Relaxed structures: Fm-3m K2SnCl6(111) on P63/mmc MoTe2(0001)

1 cell of K2SnCl6(111) on 4 of MoTe2(0001), with [01-1] along [11-20]; the film is strained by +1.5% and +1.5% in the plane and −0.7% along its normal. The learned potential PET-MAD placed the film on the substrate, for up to three pairs of terminations. DFT then relaxed up to 6 Å on each side of the interface, with the rest of the substrate held and the rest of the film rigid, and the same atoms of each slab alone.

The interface (24 Cl, 8 K, 16 Mo, 4 Sn and 32 Te atoms), relaxed in r2SCAN+rVV10:
84
Lattice="7.0916 0 0 -3.5458 6.1415 0 0 0 61.44" pbc="T T F"
Te 1.768 1.024 6.751
Te 5.314 1.024 6.751
Te -0.005 4.094 6.751
Te 3.541 4.094 6.751
Mo -0.007 2.048 8.54
Mo 3.539 2.048 8.54
Mo -1.78 5.119 8.54
Mo 1.766 5.119 8.54
Te 1.767 1.024 10.334
Te 5.313 1.024 10.334
Te -0.006 4.094 10.334
Te 3.54 4.094 10.334
Te 0 2.047 13.812
Te 3.546 2.047 13.812
Te -1.773 5.118 13.812
Te 1.773 5.118 13.812
Mo 1.773 1.024 15.608
Mo 5.319 1.024 15.608
Mo 0 4.094 15.608
Mo 3.546 4.094 15.608
Te 0 2.047 17.403
Te 3.546 2.047 17.403
Te -1.773 5.118 17.403
Te 1.773 5.118 17.403
Te 1.773 1.024 20.932
Te 5.319 1.024 20.932
Te 0 4.094 20.932
Te 3.546 4.094 20.932
Mo 0 2.047 22.727
Mo 3.546 2.047 22.727
Mo -1.773 5.118 22.727
Mo 1.773 5.118 22.727
Te 1.773 1.024 24.523
Te 5.319 1.024 24.523
Te 0 4.094 24.523
Te 3.546 4.094 24.523
Te 0.01 2.057 27.986
Te 3.558 2.062 27.997
Te -1.769 5.128 27.997
Te 1.786 5.123 27.997
Mo 1.781 1.039 29.784
Mo 5.334 1.032 29.783
Mo 0.006 4.101 29.784
Mo 3.556 4.104 29.801
Te 3.563 2.046 31.578
Te 0.01 2.058 31.576
Te -1.757 5.139 31.578
Te 1.771 5.129 31.578
Cl 6.877 0.073 34.916
Cl 1.907 2.893 34.904
Cl -1.593 3.321 34.916
K 3.587 0.053 35.187
Sn 0.039 2.098 36.249
Cl 1.642 0.919 37.687
Cl 5.313 1.309 37.698
Cl 0.268 4.075 37.689
K 3.587 4.149 37.697
K 0.037 2.108 40.543
Cl 1.858 5.168 40.549
Cl 3.57 2.152 40.554
Cl -1.768 5.143 40.553
Sn 3.583 4.155 41.951
Cl 1.843 3.166 43.349
Cl 0.046 0.013 43.352
K 3.583 0.06 43.36
Cl -1.781 3.144 43.351
Cl 5.324 1.049 46.22
Cl 1.858 1.073 46.216
Cl 0.025 4.199 46.221
K 3.583 4.155 46.21
Sn 3.583 0.06 47.618
K 0.037 2.108 49.026
Cl 3.592 2.061 49.019
Cl -1.703 5.214 49.016
Cl 1.764 5.191 49.018
K 3.582 0.058 51.852
Cl 6.881 0.148 51.899
Cl 1.867 2.873 51.9
Cl -1.532 3.308 51.899
Sn 0.043 2.109 53.363
K 3.588 4.154 54.32
Cl 1.639 0.855 54.703
Cl 5.247 1.352 54.696
Cl 0.326 4.12 54.7

The strained slab of Fm-3m K2SnCl6(111) alone (24 Cl, 8 K and 4 Sn atoms), relaxed in r2SCAN+rVV10:
36
Lattice="7.0916 0 0 -3.5458 6.1415 0 0 0 33.6" pbc="T T F"
Cl 6.838 0.11 6.902
Cl 1.925 2.882 6.894
Cl -1.565 3.384 6.894
K 3.58 0.083 7.275
Sn 0.036 2.129 8.226
Cl 1.606 0.929 9.694
Cl 5.3 1.375 9.693
Cl 0.294 4.094 9.688
K 3.585 4.181 9.714
K 0.037 2.129 12.559
Cl 3.569 2.174 12.57
Cl -1.769 5.164 12.569
Cl 1.858 5.189 12.565
Sn 3.582 4.176 13.967
Cl 0.045 0.035 15.368
K 3.583 0.082 15.376
Cl -1.782 3.166 15.367
Cl 1.842 3.188 15.365
Cl 1.858 1.095 18.232
Cl 5.323 1.07 18.236
Cl 0.024 4.221 18.237
K 3.582 4.176 18.226
Sn 3.582 0.082 19.634
K 0.037 2.129 21.043
Cl 3.591 2.082 21.035
Cl -1.704 5.235 21.032
Cl 1.764 5.213 21.034
K 3.581 0.08 23.868
Cl 6.88 0.17 23.915
Cl 1.866 2.895 23.916
Cl -1.532 3.329 23.915
Sn 0.042 2.13 25.379
K 3.587 4.176 26.336
Cl 1.638 0.876 26.719
Cl 5.246 1.373 26.712
Cl 0.325 4.142 26.716
